Relaxed structures from a DFT study of Rh(CH3)F5 adsorbed on Al/Rh-terminated RhAl(110)

They can include metastable forms and reference structures, such as a clean host or a free molecule. Learned potentials proposed many of the starting structures, and made any amorphous part.

A slab (Al32CF5H3Rh33), relaxed in rev-vdW-DF2 with the first 32 atoms held:
74
Lattice="10.3569 0 0 -3.4523 9.7646 0 0 0 25" pbc="T T F"
Rh 0.863 1.221 6
Al 3.452 1.221 6
Rh 6.042 1.221 6
Al 8.631 1.221 6
Al 0 3.662 6
Rh 2.589 3.662 6
Al 5.178 3.662 6
Rh 7.768 3.662 6
Rh -0.863 6.103 6
Al 1.726 6.103 6
Rh 4.315 6.103 6
Al 6.905 6.103 6
Al -1.726 8.544 6
Rh 0.863 8.544 6
Al 3.452 8.544 6
Rh 6.042 8.544 6
Al 0 0 8.114
Rh 2.589 0 8.114
Al 5.178 0 8.114
Rh 7.768 0 8.114
Rh -0.863 2.441 8.114
Al 1.726 2.441 8.114
Rh 4.315 2.441 8.114
Al 6.905 2.441 8.114
Al -1.726 4.882 8.114
Rh 0.863 4.882 8.114
Al 3.452 4.882 8.114
Rh 6.042 4.882 8.114
Rh -2.589 7.324 8.114
Al 0 7.324 8.114
Rh 2.589 7.324 8.114
Al 5.179 7.324 8.114
Rh 0.869 1.223 10.172
Al 3.448 1.213 10.246
Rh 6.043 1.223 10.233
Al 8.631 1.224 10.22
Al -0.007 3.661 10.209
Rh 2.577 3.665 10.166
Al 5.182 3.66 10.215
Rh 7.76 3.656 10.214
Rh -0.854 6.114 10.196
Al 1.73 6.111 10.23
Rh 4.314 6.112 10.181
Al 6.885 6.108 10.241
Al -1.724 8.543 10.214
Al 3.447 8.533 10.245
Rh 6.031 8.55 10.17
Rh 0.863 8.547 10.262
Rh 2.472 0.033 12.232
Rh -0.845 2.448 12.211
Rh 4.253 2.491 12.199
Rh 0.846 4.853 12.21
Rh 5.965 4.91 12.221
Rh 7.728 7.342 12.19
Rh 4.32 9.72 12.243
Al 3.432 4.894 12.344
Al 8.624 4.891 12.349
Rh 2.619 7.28 12.269
Al 10.291 0.007 12.359
Al 1.712 2.437 12.413
Al 5.144 0.058 12.535
Al 6.973 2.377 12.518
Al 0.047 7.266 12.498
Al 5.249 7.297 12.799
F 6.531 3.111 14.025
F -0.446 7.997 13.985
F 5.261 0.153 14.331
F 2.348 7.028 14.399
F 5.182 7.537 14.585
Rh 3.545 8.802 14.559
H 9.099 0.443 15.385
H 7.618 1.499 15.37
C 8.009 0.486 15.518
H 7.748 0.126 16.538

A slab (Al32CF5H3Rh33, net moment 0.8 μB), relaxed in rev-vdW-DF2 with the first 32 atoms held:
74
Lattice="10.3569 0 0 -3.4523 9.7646 0 0 0 25" pbc="T T F"
Rh 0.863 1.221 6
Al 3.452 1.221 6
Rh 6.042 1.221 6
Al 8.631 1.221 6
Al 0 3.662 6
Rh 2.589 3.662 6
Al 5.178 3.662 6
Rh 7.768 3.662 6
Rh -0.863 6.103 6
Al 1.726 6.103 6
Rh 4.315 6.103 6
Al 6.905 6.103 6
Al -1.726 8.544 6
Rh 0.863 8.544 6
Al 3.452 8.544 6
Rh 6.042 8.544 6
Al 0 0 8.114
Rh 2.589 0 8.114
Al 5.178 0 8.114
Rh 7.768 0 8.114
Rh -0.863 2.441 8.114
Al 1.726 2.441 8.114
Rh 4.315 2.441 8.114
Al 6.905 2.441 8.114
Al -1.726 4.882 8.114
Rh 0.863 4.882 8.114
Al 3.452 4.882 8.114
Rh 6.042 4.882 8.114
Rh -2.589 7.324 8.114
Al 0 7.324 8.114
Rh 2.589 7.324 8.114
Al 5.179 7.324 8.114
Rh 0.867 1.218 10.18
Al 3.447 1.217 10.232
Rh 6.041 1.221 10.173
Al 8.637 1.226 10.228
Al -0.001 3.656 10.228
Rh 2.594 3.668 10.21
Al 5.172 3.665 10.247
Rh 7.761 3.667 10.174
Rh -0.864 6.103 10.174
Al 1.729 6.098 10.232
Rh 4.327 6.096 10.243
Al -1.724 8.549 10.234
Rh 0.857 8.549 10.175
Al 3.458 8.54 10.231
Rh 6.037 8.537 10.218
Al 6.901 6.107 10.25
Rh 2.591 -0.001 12.249
Rh 7.756 0.035 12.219
Rh -0.865 2.448 12.234
Rh 4.316 2.402 12.223
Rh 0.84 4.873 12.224
Rh -2.548 7.332 12.226
Rh 2.553 7.342 12.205
Rh 6.07 4.853 12.255
Al 0.014 0.028 12.421
Al 1.71 2.424 12.431
Al 6.925 2.429 12.403
Al -1.707 4.87 12.412
Al 0.001 7.328 12.423
Al 1.713 9.763 12.415
Al 3.425 4.871 12.577
Al 5.187 7.341 12.56
F 5.162 7.41 14.285
F 6.264 4.576 14.433
F 3.485 4.804 14.355
Rh 4.972 5.481 15.672
H 4.717 2.968 16.004
C 4.818 3.783 16.734
F 6.393 6.065 16.73
F 3.628 6.304 16.685
H 5.736 3.698 17.326
H 3.926 3.892 17.362

A slab (Al32CF5H3Rh33), relaxed in rev-vdW-DF2 with the first 32 atoms held:
74
Lattice="10.3569 0 0 -3.4523 9.7646 0 0 0 25" pbc="T T F"
Rh 0.863 1.221 6
Al 3.452 1.221 6
Rh 6.042 1.221 6
Al 8.631 1.221 6
Al 0 3.662 6
Rh 2.589 3.662 6
Al 5.178 3.662 6
Rh 7.768 3.662 6
Rh -0.863 6.103 6
Al 1.726 6.103 6
Rh 4.315 6.103 6
Al 6.905 6.103 6
Al -1.726 8.544 6
Rh 0.863 8.544 6
Al 3.452 8.544 6
Rh 6.042 8.544 6
Al 0 0 8.114
Rh 2.589 0 8.114
Al 5.178 0 8.114
Rh 7.768 0 8.114
Rh -0.863 2.441 8.114
Al 1.726 2.441 8.114
Rh 4.315 2.441 8.114
Al 6.905 2.441 8.114
Al -1.726 4.882 8.114
Rh 0.863 4.882 8.114
Al 3.452 4.882 8.114
Rh 6.042 4.882 8.114
Rh -2.589 7.324 8.114
Al 0 7.324 8.114
Rh 2.589 7.324 8.114
Al 5.179 7.324 8.114
Rh 0.862 1.23 10.181
Al 3.433 1.225 10.241
Rh 6.05 1.231 10.196
Al 8.635 1.229 10.23
Al -0.005 3.651 10.245
Rh 2.579 3.668 10.17
Al 5.18 3.66 10.214
Rh -0.862 6.106 10.233
Al 1.726 6.106 10.22
Rh 4.321 6.106 10.172
Al 6.9 6.096 10.246
Al -1.722 8.542 10.215
Rh 0.855 8.539 10.214
Al 3.446 8.543 10.209
Rh 6.029 8.547 10.166
Rh 7.768 3.665 10.262
Rh 2.513 0.028 12.221
Rh 4.275 2.46 12.19
Rh 0.869 4.837 12.243
Rh 5.924 4.915 12.233
Rh 2.608 7.33 12.211
Rh 7.705 7.374 12.199
Rh 4.298 9.735 12.21
Al 5.171 0.009 12.35
Al 10.337 0.012 12.344
Rh -0.833 2.398 12.269
Al 3.386 4.89 12.359
Al 5.165 7.32 12.413
Al 6.951 2.384 12.498
Al 8.596 4.94 12.533
Al 0.069 7.259 12.52
Al 1.796 2.414 12.801
F 6.461 3.119 13.984
F -0.377 7.988 14.028
F -1.645 5.034 14.329
F 9.248 2.146 14.398
F 1.728 2.654 14.587
Rh 0.091 3.918 14.559
H 2.193 5.313 15.395
H 0.721 6.383 15.359
C 1.102 5.367 15.518
H 0.828 5.015 16.537

A slab (Al32CF5H3Rh33), relaxed in rev-vdW-DF2 with the first 32 atoms held:
74
Lattice="10.3569 0 0 -3.4523 9.7646 0 0 0 25" pbc="T T F"
Rh 0.863 1.221 6
Al 3.452 1.221 6
Rh 6.042 1.221 6
Al 8.631 1.221 6
Al 0 3.662 6
Rh 2.589 3.662 6
Al 5.178 3.662 6
Rh 7.768 3.662 6
Rh -0.863 6.103 6
Al 1.726 6.103 6
Rh 4.315 6.103 6
Al 6.905 6.103 6
Al -1.726 8.544 6
Rh 0.863 8.544 6
Al 3.452 8.544 6
Rh 6.042 8.544 6
Al 0 0 8.114
Rh 2.589 0 8.114
Al 5.178 0 8.114
Rh 7.768 0 8.114
Rh -0.863 2.441 8.114
Al 1.726 2.441 8.114
Rh 4.315 2.441 8.114
Al 6.905 2.441 8.114
Al -1.726 4.882 8.114
Rh 0.863 4.882 8.114
Al 3.452 4.882 8.114
Rh 6.042 4.882 8.114
Rh -2.589 7.324 8.114
Al 0 7.324 8.114
Rh 2.589 7.324 8.114
Al 5.179 7.324 8.114
Rh 0.864 1.224 10.233
Al 3.453 1.224 10.22
Rh 6.048 1.223 10.171
Al 8.626 1.213 10.246
Al 0.004 3.66 10.215
Rh 2.581 3.656 10.214
Al 5.172 3.661 10.209
Rh 7.755 3.665 10.166
Rh -0.864 6.112 10.181
Al 1.707 6.108 10.241
Rh 4.324 6.114 10.196
Al 6.909 6.111 10.23
Al -1.731 8.533 10.245
Al 3.454 8.543 10.214
Rh 0.852 8.551 10.17
Rh 6.041 8.547 10.263
Rh 7.649 0.033 12.232
Rh 4.334 2.448 12.211
Rh 9.431 2.492 12.199
Rh 0.787 4.911 12.221
Rh 6.024 4.853 12.21
Rh 2.549 7.343 12.19
Rh -0.858 9.719 12.243
Al 3.444 4.891 12.35
Al 8.61 4.894 12.344
Rh -2.559 7.28 12.269
Al 5.112 0.007 12.359
Al 6.891 2.438 12.413
Al 10.322 0.058 12.531
Al 1.796 2.377 12.519
Al 5.224 7.266 12.497
Al 0.071 7.298 12.802
F 1.344 3.102 14.027
F 4.735 7.994 13.987
F 0.081 0.151 14.328
F 7.52 7.03 14.398
F 0.002 7.536 14.588
Rh -1.636 8.801 14.559
H 3.918 0.438 15.387
H 2.441 1.499 15.365
C 2.828 0.485 15.518
H 2.563 0.13 16.538

A slab (Al32CF5H3Rh33), relaxed in rev-vdW-DF2 with the first 32 atoms held:
74
Lattice="10.3569 0 0 -3.4523 9.7646 0 0 0 25" pbc="T T F"
Rh 0.863 1.221 6
Al 3.452 1.221 6
Rh 6.042 1.221 6
Al 8.631 1.221 6
Al 0 3.662 6
Rh 2.589 3.662 6
Al 5.178 3.662 6
Rh 7.768 3.662 6
Rh -0.863 6.103 6
Al 1.726 6.103 6
Rh 4.315 6.103 6
Al 6.905 6.103 6
Al -1.726 8.544 6
Rh 0.863 8.544 6
Al 3.452 8.544 6
Rh 6.042 8.544 6
Al 0 0 8.114
Rh 2.589 0 8.114
Al 5.178 0 8.114
Rh 7.768 0 8.114
Rh -0.863 2.441 8.114
Al 1.726 2.441 8.114
Rh 4.315 2.441 8.114
Al 6.905 2.441 8.114
Al -1.726 4.882 8.114
Rh 0.863 4.882 8.114
Al 3.452 4.882 8.114
Rh 6.042 4.882 8.114
Rh -2.589 7.324 8.114
Al 0 7.324 8.114
Rh 2.589 7.324 8.114
Al 5.179 7.324 8.114
Rh 0.875 1.226 10.237
Al 3.465 1.215 10.242
Rh 6.03 1.225 10.183
Al 8.661 1.268 10.164
Al 0.011 3.672 10.225
Rh 2.575 3.655 10.224
Al 5.184 3.655 10.225
Rh 7.753 3.676 10.184
Rh -0.86 6.105 10.181
Al 1.714 6.089 10.237
Rh 4.319 6.101 10.191
Al 6.895 6.114 10.234
Rh 0.86 8.545 10.199
Al 3.416 8.495 10.164
Rh 6.052 8.537 10.198
Al -1.735 8.551 10.229
Rh 7.749 0.008 11.994
Rh 4.372 2.437 12.223
Rh 9.44 2.491 12.16
Rh 0.776 4.924 12.249
Rh 6.035 4.887 12.241
Rh 2.58 7.304 12.193
Rh 7.739 7.35 12.229
Rh -0.858 9.745 12.241
Al 3.476 4.879 12.365
Al 8.571 4.929 12.389
Al -0.027 7.327 12.414
Al 1.826 2.384 12.539
Al 0.001 0.005 12.647
Al 5.167 0.011 12.687
Al 6.906 2.464 12.732
Al 5.19 7.312 12.675
F 1.338 3.13 14.027
F 9.82 0.309 14.383
F 4.757 7.771 14.401
F 2.25 9.52 14.434
F 7.299 2.052 14.486
Rh 7.761 0.036 14.569
C 4.381 9.651 16.632
H 8.886 0.028 16.906
H 4.009 8.65 16.88
H 7.182 0.687 17.004

A slab (Al32CF5H3Rh33), relaxed in rev-vdW-DF2 with the first 32 atoms held:
74
Lattice="10.3569 0 0 -3.4523 9.7646 0 0 0 25" pbc="T T F"
Rh 0.863 1.221 6
Al 3.452 1.221 6
Rh 6.042 1.221 6
Al 8.631 1.221 6
Al 0 3.662 6
Rh 2.589 3.662 6
Al 5.178 3.662 6
Rh 7.768 3.662 6
Rh -0.863 6.103 6
Al 1.726 6.103 6
Rh 4.315 6.103 6
Al 6.905 6.103 6
Al -1.726 8.544 6
Rh 0.863 8.544 6
Al 3.452 8.544 6
Rh 6.042 8.544 6
Al 0 0 8.114
Rh 2.589 0 8.114
Al 5.178 0 8.114
Rh 7.768 0 8.114
Rh -0.863 2.441 8.114
Al 1.726 2.441 8.114
Rh 4.315 2.441 8.114
Al 6.905 2.441 8.114
Al -1.726 4.882 8.114
Rh 0.863 4.882 8.114
Al 3.452 4.882 8.114
Rh 6.042 4.882 8.114
Rh -2.589 7.324 8.114
Al 0 7.324 8.114
Rh 2.589 7.324 8.114
Al 5.179 7.324 8.114
Rh 0.855 1.217 10.178
Al 3.446 1.238 10.229
Rh 6.044 1.222 10.186
Al 8.616 1.2 10.215
Al 0.017 3.657 10.222
Rh 2.612 3.653 10.235
Al 5.192 3.658 10.224
Rh 7.781 3.656 10.213
Rh -0.881 6.109 10.182
Al 1.73 6.093 10.21
Rh 4.308 6.101 10.175
Al 6.916 6.095 10.232
Rh 0.875 8.54 10.177
Al 3.457 8.543 10.223
Rh 6.055 8.537 10.216
Al -1.722 8.57 10.227
Rh 2.615 0.083 12.207
Rh -0.844 2.385 12.192
Rh 4.469 2.359 12.215
Rh 0.854 4.896 12.168
Rh 6.022 4.891 12.199
Rh -2.478 7.295 12.202
Rh 2.598 7.297 12.236
Rh 4.302 9.738 12.212
Al 5.156 7.302 12.347
Al 0.041 7.349 12.355
Al 1.758 9.729 12.41
Al -0.006 0.029 12.533
Al 3.418 4.852 12.467
Al -1.715 4.896 12.602
Al 6.96 2.423 12.705
Al 1.655 2.504 13.04
F 3.141 3.586 13.843
F 7.108 8.721 13.925
F -1.458 4.833 14.33
F 7.155 2.594 14.494
F 0.985 2.441 14.719
Rh 9.228 2.563 14.711
H 8.33 0.137 15.206
C 9.104 0.805 15.617
H 10.068 0.293 15.704
H 8.766 1.192 16.604
